Relaxed point defects in LiZr2Cu3O6 (P63/mcm)

Each is one defect in a periodic cell, named by the atoms that it adds and removes. Nearby atoms may have rearranged, and its site needn't be the most stable one. Unless it was free, the lattice is the bulk crystal's, which may come from another functional.

O in place of one Li atom (Cu18Li5O37Zr12, charge -1), loosely relaxed in r2SCAN:
72
Lattice="8.401 4.8503 0 0 9.7007 0 0 0 11.4849" pbc="T T T"
Zr 0.044 3.218 0.002
Zr 2.805 8.088 0.023
Zr 5.649 6.474 0.077
Zr 5.644 12.933 0.105
Li 5.608 9.702 0.273
O 7.546 9.703 0.992
O 1.825 3.096 1.105
O 4.708 4.856 1.068
O 1.805 6.595 1.097
O 4.675 8.033 1.061
O 2.156 9.702 1.142
O 4.671 11.364 1.06
O 7.348 6.861 1.215
O 7.351 12.533 1.215
Cu 7.584 9.725 2.837
Cu 1.877 3.159 2.917
Cu 4.672 4.881 2.885
Cu 1.83 6.513 2.91
Cu 4.678 8.041 2.883
Cu 2.085 9.72 2.937
Cu 4.642 11.328 2.884
Cu 7.401 6.729 2.981
Cu 7.414 12.658 2.979
O 1.932 3.162 4.742
O 4.721 4.913 4.705
O 1.819 6.482 4.735
O 4.696 7.969 4.7
O 1.977 9.775 4.746
O 7.64 9.78 4.673
O 4.568 11.34 4.7
O 7.422 6.504 4.761
O 7.532 12.832 4.76
Zr 5.611 12.92 5.51
Zr 0.035 3.252 5.574
Zr 2.821 8.085 5.579
Li 2.83 4.857 5.658
Li 0.017 9.704 5.723
Zr 0.035 6.459 5.944
Zr 5.617 6.477 5.897
Li 5.612 9.702 5.851
Zr 2.83 11.325 5.954
O 6.544 4.779 6.637
O 6.524 11.391 6.744
O 0.943 1.723 6.771
O 3.908 3.17 6.806
O 0.849 4.779 6.823
O 3.766 6.601 6.807
O 1.056 8.053 6.77
O 6.625 8.078 6.75
O 3.697 9.636 6.788
Cu 6.269 4.779 8.389
Cu 1.048 1.769 8.578
Cu 3.831 3.128 8.637
Cu 0.903 4.821 8.643
Cu 3.792 6.589 8.637
Cu 1.069 7.963 8.578
Cu 6.616 7.977 8.567
Cu 3.686 9.675 8.61
Cu 6.565 11.467 8.562
O 5.848 4.839 10.112
O 1.099 1.824 10.373
O 1.106 7.881 10.372
O 6.659 7.854 10.37
O 3.645 9.694 10.424
O 6.635 11.555 10.366
O 3.807 3.123 10.468
O 0.929 4.85 10.466
O 3.811 6.581 10.465
O 7.03 4.853 11.035
Li 2.881 4.846 11.319
Zr 0.027 6.487 11.451
Zr 2.805 11.301 11.48

O in place of one Li atom (Cu18Li5O37Zr12, charge -3), loosely relaxed in r2SCAN:
72
Lattice="8.401 4.8503 0 0 9.7007 0 0 0 11.4849" pbc="T T T"
Li 5.689 9.667 0.339
Zr 5.733 3.343 0.354
Zr 5.717 6.279 0.371
O 4.219 4.819 0.933
O 7.646 9.651 0.881
O 1.819 3.038 0.997
O 1.834 6.621 1.006
O 4.72 8.02 1.07
O 2.263 9.665 1.086
O 4.724 11.311 1.067
O 7.522 6.939 1.178
O 7.514 12.357 1.209
O 6.428 4.785 1.801
Cu 7.623 9.647 2.73
Cu 1.885 3.206 2.81
Cu 4.42 4.832 2.801
Cu 1.943 6.516 2.821
Cu 7.503 6.581 2.946
Cu 4.617 8.037 2.884
Cu 2.089 9.69 2.873
Cu 4.648 11.362 2.881
Cu 7.45 12.944 2.935
O 7.562 9.64 4.583
O 1.785 3.235 4.653
O 4.716 4.804 4.677
O 1.903 6.598 4.662
O 4.555 8.061 4.707
O 1.943 9.658 4.692
O 4.698 11.458 4.699
O 7.472 6.516 4.768
O 7.352 13.05 4.761
Zr 8.362 11.375 5.396
Zr 2.8 1.656 5.507
Zr 5.567 6.47 5.556
Li 0.013 0.038 5.685
Li 2.771 4.886 5.664
Zr 8.381 8.127 5.844
Li 5.573 9.724 5.802
Zr 5.586 3.272 5.942
Zr 2.784 8.099 5.915
O 1.027 1.695 6.686
O 0.812 4.98 6.675
O 0.882 8.004 6.685
O 6.515 8.038 6.743
O 3.659 9.795 6.728
O 6.643 11.368 6.725
O 3.697 3.124 6.787
O 6.333 4.965 6.848
O 3.813 6.543 6.786
Cu 1.084 1.715 8.495
Cu 0.888 4.901 8.497
Cu 1.018 7.958 8.493
Cu 3.915 3.083 8.619
Cu 3.939 6.582 8.62
Cu 6.521 7.848 8.578
Cu 3.705 9.719 8.551
Cu 6.599 11.545 8.563
Cu 6.254 4.861 8.686
O 1.185 1.731 10.28
O 0.979 4.82 10.309
O 1.185 7.893 10.276
O 3.951 3.076 10.437
O 3.942 6.554 10.434
O 6.632 7.72 10.38
O 3.707 9.677 10.359
O 6.664 11.623 10.373
O 6.295 4.822 10.505
Li 2.922 4.818 11.096
Zr 0.053 3.161 11.272
Zr 0.064 6.468 11.317
Zr 2.905 8.039 11.415
Zr 2.891 11.307 11.439

O in place of one Li atom (Cu18Li5O37Zr12, charge -2, atomic moments summing to 1 μB), loosely relaxed in r2SCAN:
72
Lattice="8.401 4.8503 0 0 9.7007 0 0 0 11.4849" pbc="T T T"
Li 5.663 9.653 0.21
Zr 5.69 6.321 0.307
Zr 5.697 12.988 0.305
O 4.232 4.858 0.939
O 7.634 9.656 0.898
O 1.8 3.012 1.023
O 1.818 6.608 1.017
O 4.701 8.016 1.074
O 2.235 9.668 1.086
O 4.703 11.303 1.07
O 7.549 12.465 1.135
O 7.5 6.829 1.158
O 6.248 4.651 1.971
Cu 7.614 9.634 2.742
Cu 1.824 3.147 2.833
Cu 4.479 4.863 2.78
Cu 1.883 6.558 2.83
Cu 7.543 6.656 2.947
Cu 4.636 8.071 2.887
Cu 2.084 9.701 2.876
Cu 4.63 11.292 2.882
Cu 7.508 13.014 2.874
O 7.586 9.651 4.59
O 1.805 3.247 4.665
O 4.737 4.837 4.661
O 1.915 6.598 4.661
O 4.573 8.057 4.707
O 1.956 9.666 4.691
O 4.708 11.466 4.689
O 7.374 13.011 4.716
O 7.486 6.552 4.76
Zr 8.392 11.362 5.432
Zr 2.818 1.657 5.514
Zr 5.599 6.486 5.581
Li 0.041 0.04 5.669
Li 2.781 4.9 5.666
Li 5.593 9.731 5.81
Zr 5.603 3.278 5.909
Zr 2.802 8.114 5.909
Zr 8.398 8.137 5.863
O 1.039 1.695 6.688
O 0.838 4.981 6.694
O 0.896 8.016 6.68
O 3.682 9.799 6.728
O 6.655 11.387 6.724
O 3.734 3.119 6.782
O 6.354 4.956 6.85
O 3.831 6.548 6.784
O 6.531 8.046 6.761
Cu 1.075 1.751 8.494
Cu 0.907 4.869 8.51
Cu 1.038 7.944 8.482
Cu 3.921 3.084 8.617
Cu 3.929 6.597 8.615
Cu 6.518 7.887 8.593
Cu 3.726 9.713 8.55
Cu 6.569 11.513 8.563
Cu 6.274 4.841 8.692
O 1.164 1.755 10.281
O 0.989 4.794 10.324
O 1.182 7.855 10.262
O 3.929 3.082 10.441
O 3.936 6.565 10.43
O 6.6 7.769 10.402
O 3.696 9.669 10.361
O 6.622 11.549 10.382
O 6.293 4.811 10.522
Li 2.895 4.819 11.104
Zr 0.036 3.162 11.315
Zr 0.06 6.446 11.308
Zr 2.877 8.042 11.432
Zr 2.875 11.292 11.436

O in place of one Cu atom (Cu17Li6O37Zr12, charge -1), loosely relaxed in r2SCAN:
72
Lattice="8.401 4.8503 0 0 9.7007 0 0 0 11.4849" pbc="T T T"
Zr 2.756 8.131 0.032
Zr 8.383 8.085 0.011
Zr 2.761 11.28 0.039
Zr 8.397 11.318 0.009
Li 8.39 4.86 0.179
O 1.882 9.708 0.9
O 4.739 4.849 1.026
O 1.81 6.531 1.05
O 7.399 6.538 1.038
O 7.523 9.705 1.041
O 4.6 11.421 1.046
O 7.391 12.863 1.022
O 1.798 3.165 1.065
O 4.592 7.995 1.053
Cu 7.353 12.796 2.848
Cu 1.852 3.306 2.89
Cu 4.747 4.882 2.857
Cu 1.791 6.357 2.874
Cu 7.303 6.567 2.867
Cu 4.79 7.957 2.873
Cu 7.536 9.725 2.866
Cu 4.667 11.438 2.873
O 2.593 9.198 3.724
O 1.905 3.187 4.715
O 4.785 4.919 4.685
O 1.778 6.458 4.705
O 7.364 6.509 4.692
O 4.771 7.941 4.706
O 7.55 9.762 4.69
O 4.541 11.4 4.694
O 7.487 12.813 4.669
O 1.751 9.883 4.758
Zr -0.001 3.225 5.535
Zr 2.799 8.132 5.473
Zr 5.628 12.943 5.545
Li 8.333 4.824 5.668
Li 2.814 4.91 5.707
Li 5.607 9.686 5.722
Zr 2.831 1.688 5.946
Zr 0.029 6.467 5.902
Zr 5.597 6.481 5.933
O 3.708 6.582 6.746
O 1.035 8.048 6.745
O 3.673 9.658 6.737
O 0.939 1.735 6.762
O 3.864 3.245 6.79
O 0.814 4.773 6.788
O 6.486 4.773 6.762
O 6.666 8.033 6.795
O 6.53 11.425 6.764
Cu 0.962 1.754 8.582
Cu 3.793 3.214 8.605
Cu 0.816 4.821 8.608
Cu 6.465 4.813 8.586
Cu 3.716 6.578 8.574
Cu 1.011 7.968 8.564
Cu 6.604 8.051 8.611
Cu 3.704 9.679 8.576
Cu 6.545 11.38 8.588
O 0.981 1.782 10.398
O 3.747 3.162 10.42
O 0.812 4.848 10.432
O 6.413 4.86 10.409
O 3.773 6.574 10.4
O 0.985 7.919 10.383
O 6.559 8.019 10.434
O 3.676 9.707 10.41
O 6.567 11.389 10.417
Zr 5.561 3.233 11.428
Li 5.582 9.701 11.399
Li 2.774 4.849 11.456
Zr 5.559 6.476 11.463

O in place of one Cu atom (Cu17Li6O37Zr12, charge -3), loosely relaxed in r2SCAN:
72
Lattice="8.401 4.8503 0 0 9.7007 0 0 0 11.4849" pbc="T T T"
Zr 5.559 3.253 0.134
Li 0.033 9.715 0.083
Zr 8.39 8.098 0.206
Zr 2.777 8.11 0.725
O 1.862 3.164 1.035
O 4.767 4.944 1.037
O 1.689 6.348 1.005
O 7.358 6.522 1.027
O 4.837 8.061 1.005
O 1.847 9.843 0.985
O 7.516 9.772 1.016
O 7.441 12.818 1.035
O 4.545 11.403 1.05
Cu 1.827 3.36 2.861
Cu 4.773 4.923 2.862
Cu 1.644 6.116 2.86
Cu 7.266 6.612 2.861
O 2.84 7.993 2.856
Cu 5.047 8.091 2.863
Cu 7.528 9.723 2.858
Cu 4.657 11.437 2.867
Cu 7.349 12.764 2.863
O 1.865 3.17 4.689
O 4.758 4.946 4.688
O 1.691 6.349 4.713
O 7.357 6.518 4.696
O 4.828 8.062 4.721
O 1.849 9.846 4.732
O 7.518 9.777 4.704
O 4.55 11.396 4.685
O 7.44 12.83 4.693
Zr 2.767 8.109 5.026
Zr 8.392 8.099 5.516
Li 0.026 0.029 5.583
Zr 5.555 3.26 5.594
Li 2.735 4.888 5.792
Li 5.569 9.681 5.776
Zr 2.759 11.237 5.888
Zr 0.016 6.51 5.95
Zr 5.537 6.524 5.954
O 3.678 6.624 6.732
O 1.089 8.026 6.733
O 3.65 9.622 6.735
O 0.915 1.799 6.796
O 3.807 3.193 6.787
O 0.789 4.784 6.798
O 6.41 4.812 6.793
O 6.653 8.045 6.798
O 6.497 11.446 6.79
Cu 0.926 1.808 8.606
Cu 3.802 3.192 8.606
Cu 0.776 4.766 8.604
Cu 6.418 4.813 8.609
Cu 3.629 6.725 8.602
Cu 1.199 8.034 8.604
Cu 6.654 8.038 8.603
Cu 3.605 9.533 8.599
Cu 6.475 11.433 8.604
O 0.918 1.793 10.415
O 3.811 3.196 10.425
O 0.798 4.782 10.408
O 6.422 4.811 10.424
O 6.652 8.043 10.406
O 6.492 11.438 10.418
O 3.681 6.611 10.472
O 1.072 8.03 10.474
O 3.665 9.631 10.462
Zr 0.01 6.502 11.256
Zr 5.538 6.526 11.257
Zr 2.767 11.231 11.324
Li 2.733 4.894 11.389
Li 5.572 9.672 11.401

O in place of one Cu atom (Cu17Li6O37Zr12, charge -2, atomic moments summing to 1 μB), loosely relaxed in r2SCAN:
72
Lattice="8.401 4.8503 0 0 9.7007 0 0 0 11.4849" pbc="T T T"
Zr 5.545 3.257 0.142
Li 0.045 9.716 0.094
Zr 8.395 8.105 0.195
Zr 2.766 8.106 0.554
O 1.862 3.167 1.042
O 4.765 4.956 1.037
O 1.679 6.375 1.001
O 7.344 6.54 1.037
O 4.814 8.057 0.993
O 1.877 9.819 0.979
O 7.535 9.788 1.024
O 7.434 12.817 1.03
O 4.543 11.402 1.051
Cu 1.838 3.313 2.862
Cu 4.784 4.909 2.863
Cu 1.681 6.266 2.86
Cu 7.264 6.605 2.862
O 2.917 7.819 2.851
Cu 4.92 8.02 2.859
Cu 7.561 9.777 2.857
Cu 4.663 11.468 2.866
Cu 7.331 12.772 2.862
O 1.865 3.17 4.683
O 4.76 4.955 4.689
O 1.682 6.379 4.721
O 7.347 6.535 4.687
O 4.813 8.056 4.726
O 1.874 9.82 4.736
O 7.533 9.79 4.69
O 4.549 11.395 4.681
O 7.437 12.826 4.694
Zr 2.767 8.111 5.174
Zr 8.394 8.111 5.528
Li 0.035 0.026 5.579
Zr 5.547 3.259 5.587
Li 2.735 4.885 5.797
Li 5.568 9.681 5.777
Zr 2.764 11.236 5.876
Zr 5.558 6.515 5.961
Zr 8.393 11.358 5.96
O 3.68 6.642 6.737
O 1.097 8.016 6.745
O 3.644 9.606 6.743
O 0.913 1.799 6.787
O 3.804 3.188 6.785
O 0.795 4.789 6.797
O 6.416 4.807 6.792
O 6.656 8.055 6.795
O 6.483 11.44 6.79
Cu 0.93 1.801 8.604
Cu 3.791 3.183 8.605
Cu 0.782 4.782 8.606
Cu 6.42 4.817 8.608
Cu 3.646 6.72 8.603
Cu 1.186 8.026 8.603
Cu 6.645 8.05 8.604
Cu 3.611 9.536 8.602
Cu 6.468 11.426 8.606
O 0.915 1.794 10.421
O 3.805 3.191 10.425
O 0.798 4.788 10.413
O 6.425 4.806 10.425
O 6.655 8.053 10.413
O 6.481 11.436 10.422
O 3.679 6.636 10.471
O 1.088 8.025 10.461
O 3.65 9.608 10.463
Zr 8.395 11.358 11.248
Zr 5.557 6.515 11.25
Zr 2.768 11.238 11.334
Li 2.733 4.89 11.392
Li 5.566 9.675 11.408

O in place of one Zr atom (Cu18Li6O37Zr11, charge -2, atomic moments summing to 2 μB), loosely relaxed in r2SCAN:
72
Lattice="8.401 4.8503 0 0 9.7007 0 0 0 11.4849" pbc="T T T"
Zr 0.076 6.195 0.026
Zr 5.639 12.883 0.009
O 4.82 4.798 1.005
O 4.651 11.33 1
O 7.45 12.753 1.042
O 2.194 3.232 1.104
O 7.428 6.191 1.11
O 1.847 6.603 1.119
O 4.616 7.871 1.089
O 2.058 9.663 1.073
O 6.916 9.892 1.162
O 8.271 9.41 1.482
Cu 4.788 4.862 2.809
Cu 4.625 11.3 2.807
Cu 7.463 12.833 2.843
Cu 2.076 3.196 2.864
Cu 7.388 6.276 2.871
Cu 1.882 6.606 2.917
Cu 4.599 7.969 2.884
Cu 2.021 9.683 2.872
Cu 6.945 10.101 2.969
O 4.554 11.369 4.643
O 1.861 3.137 4.684
O 4.766 4.927 4.651
O 1.765 6.522 4.739
O 7.368 6.523 4.686
O 4.665 7.981 4.711
O 1.951 9.758 4.702
O 7.517 9.793 4.696
O 7.494 12.826 4.679
Zr 5.597 3.238 5.504
Zr 8.383 8.105 5.535
Zr 2.804 8.098 5.596
Li 2.78 4.855 5.718
Li 8.394 4.878 5.733
Li 5.594 9.707 5.838
Zr 2.789 1.625 5.888
Zr 5.598 6.472 5.901
Zr 8.395 11.336 5.938
O 0.906 1.736 6.733
O 3.836 3.207 6.72
O 0.841 4.783 6.744
O 6.45 4.777 6.728
O 6.629 8.052 6.746
O 6.497 11.441 6.75
O 3.729 6.569 6.784
O 1.025 8.054 6.809
O 3.664 9.664 6.773
Cu 3.838 3.128 8.55
Cu 0.984 1.507 8.555
Cu 6.445 4.79 8.559
Cu 0.97 4.932 8.565
Cu 3.785 6.524 8.624
Cu 6.461 8.046 8.567
Cu 3.64 9.676 8.609
Cu 6.609 11.42 8.576
Cu 0.978 7.967 8.653
O 1.034 1.335 10.314
O 3.852 3.046 10.346
O 1.078 5 10.333
O 6.355 8.079 10.33
O 6.435 4.794 10.359
O 3.822 6.486 10.43
O 3.666 9.665 10.416
O 6.662 11.359 10.373
O 0.987 7.895 10.469
Li 5.526 9.679 11.155
Zr 2.621 1.686 11.449
Li 2.85 4.774 11.427
Zr 2.851 8.028 11.422
Zr 5.844 6.533 11.458
Li 0.041 9.66 11.465

O in place of one Zr atom (Cu18Li6O37Zr11, charge -4), loosely relaxed in r2SCAN:
72
Lattice="8.401 4.8503 0 0 9.7007 0 0 0 11.4849" pbc="T T T"
Zr 5.635 3.288 0.035
Zr 5.861 6.668 0.016
O 4.826 4.926 1.023
O 4.648 11.46 1.013
O 7.446 12.873 1.01
O 2.165 3.346 1.119
O 1.809 6.643 1.088
O 7.481 7.374 1.122
O 4.592 7.983 1.116
O 2.094 9.752 1.104
O 7.3 9.971 1.085
O 7.532 5.858 1.209
Cu 4.789 4.902 2.836
Cu 4.632 11.401 2.827
Cu 7.468 12.892 2.83
Cu 2.039 3.273 2.885
Cu 1.809 6.591 2.891
Cu 4.58 8.003 2.911
Cu 1.991 9.724 2.9
Cu 7.405 9.872 2.856
Cu 7.444 5.923 3.022
O 1.895 3.128 4.707
O 4.743 4.944 4.684
O 1.764 6.504 4.727
O 4.681 7.97 4.735
O 1.952 9.766 4.734
O 7.556 9.764 4.685
O 4.543 11.344 4.672
O 7.504 12.807 4.679
O 7.368 6.457 4.759
Zr 0.002 3.223 5.505
Zr 5.603 12.932 5.452
Zr 2.801 8.081 5.573
Li 2.79 4.84 5.725
Li 5.615 9.693 5.7
Li 0 0.008 5.794
Zr 8.389 11.308 5.94
Zr 2.799 1.62 5.954
Zr 5.584 6.465 5.974
O 3.858 3.212 6.724
O 6.436 4.746 6.743
O 0.845 4.76 6.735
O 6.639 8.075 6.711
O 6.484 11.42 6.713
O 0.907 1.729 6.754
O 3.697 6.56 6.801
O 1.02 8.049 6.776
O 3.656 9.637 6.786
Cu 6.362 8.113 8.512
Cu 6.577 11.467 8.542
Cu 1.017 1.572 8.575
Cu 3.839 3.16 8.556
Cu 6.403 4.849 8.571
Cu 0.978 4.945 8.555
Cu 3.798 6.562 8.649
Cu 0.999 8.029 8.62
Cu 3.679 9.713 8.633
O 1.038 1.45 10.344
O 1.104 5.066 10.318
O 6.204 8.169 10.266
O 6.646 11.518 10.336
O 3.843 3.147 10.356
O 6.446 4.931 10.369
O 1.007 8.054 10.434
O 3.662 9.764 10.445
O 3.836 6.586 10.465
Li 0.071 9.66 11.26
Zr 2.846 8.132 11.413
Li 5.632 9.764 11.434
Zr 2.621 1.794 11.481
Li 2.815 4.904 11.458
Zr 0.031 6.273 11.458

O in place of one Zr atom (Cu18Li6O37Zr11, charge -1, atomic moments summing to 3 μB), loosely relaxed in r2SCAN:
72
Lattice="8.401 4.8503 0 0 9.7007 0 0 0 11.4849" pbc="T T T"
Zr 0.078 6.202 0.039
Zr 5.644 12.882 0.01
O 4.823 4.814 0.998
O 4.642 11.347 1.006
O 7.455 12.755 1.04
O 2.195 3.258 1.097
O 7.434 6.192 1.106
O 1.856 6.592 1.115
O 4.627 7.877 1.084
O 2.055 9.679 1.07
O 6.916 9.878 1.151
O 8.261 9.412 1.5
Cu 4.802 4.879 2.8
Cu 4.634 11.294 2.811
Cu 7.468 12.839 2.841
Cu 2.086 3.21 2.852
Cu 7.362 6.239 2.865
Cu 1.898 6.592 2.912
Cu 4.609 7.979 2.88
Cu 2.01 9.694 2.869
Cu 6.941 10.081 2.968
O 4.768 4.912 4.641
O 4.557 11.367 4.647
O 1.848 3.137 4.668
O 1.775 6.519 4.731
O 7.375 6.522 4.675
O 4.652 7.987 4.709
O 1.946 9.741 4.7
O 7.511 9.777 4.699
O 7.487 12.825 4.675
Zr 5.599 3.234 5.535
Zr 2.796 8.09 5.627
Zr 8.385 8.095 5.565
Li 2.78 4.851 5.726
Li 8.396 4.87 5.735
Li 5.593 9.695 5.811
Zr 2.78 1.624 5.855
Zr 5.598 6.46 5.861
Zr 8.396 11.335 5.902
O 0.914 1.731 6.742
O 3.823 3.198 6.723
O 6.444 4.784 6.736
O 6.617 8.035 6.745
O 0.831 4.79 6.751
O 3.745 6.567 6.786
O 1.022 8.028 6.827
O 3.643 9.672 6.781
O 6.511 11.441 6.757
Cu 0.97 1.526 8.564
Cu 3.841 3.141 8.553
Cu 6.428 4.785 8.565
Cu 0.959 4.941 8.574
Cu 3.806 6.55 8.625
Cu 6.434 8.046 8.563
Cu 3.64 9.665 8.615
Cu 6.617 11.417 8.583
Cu 0.997 7.919 8.666
O 1.028 1.347 10.318
O 3.855 3.052 10.347
O 1.073 4.994 10.339
O 6.364 8.088 10.324
O 6.439 4.798 10.363
O 3.828 6.509 10.429
O 3.659 9.671 10.417
O 6.664 11.357 10.382
O 0.992 7.888 10.476
Li 5.53 9.69 11.137
Zr 2.632 1.692 11.445
Li 2.864 4.806 11.429
Zr 2.852 8.039 11.44
Zr 5.838 6.534 11.451
Li 0.038 9.657 11.46

O in place of one Zr atom (Cu18Li6O37Zr11, charge -3, atomic moments summing to 1 μB), loosely relaxed in r2SCAN:
72
Lattice="8.401 4.8503 0 0 9.7007 0 0 0 11.4849" pbc="T T T"
Zr 5.625 3.281 0.016
Zr 5.797 6.67 0.021
O 4.829 4.921 1.039
O 4.641 11.474 1.015
O 7.455 12.91 1.012
O 2.124 3.33 1.116
O 1.803 6.651 1.079
O 4.561 8.002 1.112
O 2.086 9.755 1.096
O 7.299 9.986 1.102
O 7.577 5.895 1.153
O 7.322 7.325 1.458
Cu 4.762 4.892 2.842
Cu 4.61 11.396 2.826
Cu 7.497 12.898 2.817
Cu 2.034 3.273 2.885
Cu 1.819 6.6 2.881
Cu 4.551 8.027 2.913
Cu 2.029 9.728 2.892
Cu 7.402 9.913 2.866
Cu 7.402 5.822 2.961
O 1.892 3.127 4.704
O 4.759 4.937 4.679
O 1.78 6.507 4.713
O 7.371 6.454 4.696
O 4.687 7.97 4.735
O 1.965 9.769 4.721
O 7.565 9.76 4.685
O 4.554 11.354 4.67
O 7.496 12.817 4.654
Zr 0.001 3.215 5.508
Zr 5.602 12.929 5.486
Zr 2.802 8.086 5.574
Li 2.787 4.836 5.722
Li 5.615 9.689 5.716
Li 0.007 0.006 5.807
Zr 0.01 6.455 5.919
Zr 2.807 11.319 5.941
Zr 5.595 6.46 5.957
O 0.908 1.722 6.74
O 3.856 3.213 6.731
O 0.85 4.758 6.73
O 6.448 4.753 6.747
O 6.653 8.051 6.729
O 6.509 11.425 6.715
O 3.714 6.563 6.798
O 1.018 8.055 6.761
O 3.665 9.638 6.784
Cu 6.448 8.087 8.55
Cu 6.597 11.472 8.545
Cu 1.01 1.582 8.561
Cu 3.827 3.188 8.563
Cu 0.984 4.945 8.552
Cu 6.394 4.859 8.575
Cu 3.814 6.555 8.646
Cu 0.99 8.013 8.599
Cu 3.686 9.716 8.626
O 1.035 1.448 10.328
O 1.107 5.067 10.318
O 6.319 8.127 10.321
O 6.641 11.517 10.344
O 3.831 3.169 10.366
O 6.431 4.937 10.377
O 0.994 8.042 10.413
O 3.68 9.765 10.437
O 3.865 6.602 10.468
Li 0.046 9.653 11.12
Zr 2.821 8.154 11.41
Li 5.628 9.771 11.447
Zr 2.612 1.795 11.471
Li 2.799 4.889 11.475
Zr 0.033 6.271 11.452

Li in place of one O atom (Cu18Li7O35Zr12, charge +1), loosely relaxed in r2SCAN:
72
Lattice="8.401 4.8503 0 0 9.7007 0 0 0 11.4849" pbc="T T T"
Li 2.839 4.86 0.027
Zr 5.686 12.941 0.13
Zr 0.039 3.229 0.174
Zr 2.871 8.058 0.242
Li 5.687 9.705 0.171
O 4.846 4.896 1.039
O 1.826 6.478 1.043
O 4.77 7.985 1.033
O 4.714 11.359 1.024
O 1.914 3.155 1.06
O 7.417 6.515 1.105
O 7.593 9.748 1.058
O 7.515 12.813 1.11
Li 8.369 4.838 1.381
Cu 2.318 9.693 2.558
Cu 1.879 3.093 2.878
Cu 4.801 4.905 2.866
Cu 1.811 6.602 2.866
Cu 7.332 6.684 2.929
Cu 4.641 8.069 2.863
Cu 7.566 9.745 2.895
Cu 4.616 11.28 2.853
Cu 7.439 12.665 2.933
O 2.078 9.74 4.565
O 1.839 3.141 4.692
O 4.766 4.894 4.686
O 7.399 6.543 4.734
O 1.77 6.556 4.688
O 4.663 7.997 4.691
O 7.583 9.746 4.719
O 4.617 11.363 4.679
O 7.465 12.842 4.736
Zr 5.582 3.232 5.634
Zr 2.794 8.108 5.599
Zr 0.013 3.243 5.674
Li 8.353 4.854 5.663
Li 2.802 4.856 5.788
Li 5.636 9.711 5.777
Zr 2.801 11.3 5.79
Zr 0.016 6.48 5.892
Zr 5.585 6.484 5.866
O 0.988 1.734 6.809
O 3.816 3.151 6.794
O 0.874 4.824 6.817
O 6.424 4.818 6.774
O 3.748 6.576 6.804
O 1.042 8.024 6.816
O 6.606 8.04 6.81
O 3.579 9.67 6.833
O 6.545 11.41 6.798
Cu 1.1 1.807 8.63
Cu 3.816 3.155 8.623
Cu 0.91 4.801 8.638
Cu 6.352 4.804 8.579
Cu 3.748 6.577 8.632
Cu 1.163 7.957 8.636
Cu 6.648 8.024 8.627
Cu 6.585 11.42 8.613
Cu 3.507 9.657 8.67
Li 0.068 9.709 10.27
O 6.527 4.808 10.402
O 6.716 7.998 10.447
O 6.63 11.455 10.432
O 1.013 1.68 10.477
O 3.876 3.157 10.461
O 0.901 4.779 10.465
O 3.77 6.571 10.469
O 1.082 8.064 10.485
O 3.504 9.642 10.519
Zr 0.065 6.444 11.342
Zr 5.637 6.466 11.321
Zr 2.879 1.665 11.436

Li in place of one O atom (Cu18Li7O35Zr12, charge +3), loosely relaxed in r2SCAN:
72
Lattice="8.401 4.8503 0 0 9.7007 0 0 0 11.4849" pbc="T T T"
Li 2.938 4.852 0.044
Zr 5.745 6.442 0.012
Zr 0.074 3.254 0.139
Li 5.639 9.706 0.093
Zr 5.712 12.935 0.135
O 4.632 7.993 0.947
O 1.911 6.723 1.024
O 4.583 11.375 0.978
O 1.949 3 1.052
O 4.844 4.876 1.083
O 7.616 9.737 1.089
O 7.499 6.514 1.169
O 7.515 12.836 1.164
Li 8.237 4.825 1.653
Cu 1.879 6.703 2.849
Cu 4.686 7.957 2.787
Cu 4.616 11.374 2.815
Cu 1.837 3.116 2.874
Cu 4.768 4.859 2.899
Cu 7.554 9.687 2.921
Cu 7.355 6.823 2.976
Cu 7.309 12.573 2.971
Cu 2.946 9.547 3.086
O 4.572 7.979 4.609
O 1.895 9.697 4.626
O 4.605 11.438 4.634
O 1.737 3.178 4.687
O 4.747 4.831 4.702
O 1.772 6.581 4.659
O 7.554 9.67 4.738
O 7.426 6.577 4.761
O 7.379 12.848 4.753
Li 8.39 4.851 5.546
Zr 2.761 1.635 5.647
Li 2.774 4.851 5.675
Zr 5.575 6.471 5.706
Zr 8.382 11.301 5.748
Zr 5.568 3.227 5.826
Zr 2.764 8.085 5.763
Zr 8.377 8.101 5.892
Li 5.609 9.71 5.89
O 1.018 1.707 6.817
O 3.712 3.145 6.768
O 6.371 4.873 6.81
O 3.744 6.546 6.751
O 0.977 7.979 6.796
O 6.51 8.007 6.841
O 3.614 9.723 6.755
O 6.552 11.373 6.831
O 0.832 4.884 6.869
Cu 1.082 1.778 8.623
Cu 3.779 3.296 8.569
Cu 6.335 4.824 8.614
Cu 3.775 6.415 8.552
Cu 1.072 7.938 8.598
Cu 3.568 9.713 8.581
Cu 0.955 4.854 8.692
Cu 6.624 8.002 8.659
Cu 6.62 11.394 8.651
Li 0.016 0.015 10.27
O 3.932 3.335 10.391
O 6.516 4.811 10.446
O 3.909 6.374 10.374
O 1.009 8.078 10.432
O 3.581 9.709 10.442
O 0.997 1.666 10.46
O 0.98 4.826 10.543
O 6.73 7.966 10.49
O 6.661 11.45 10.484
Zr 2.948 1.825 11.155
Zr 2.955 7.896 11.183
Zr 0.073 6.455 11.47
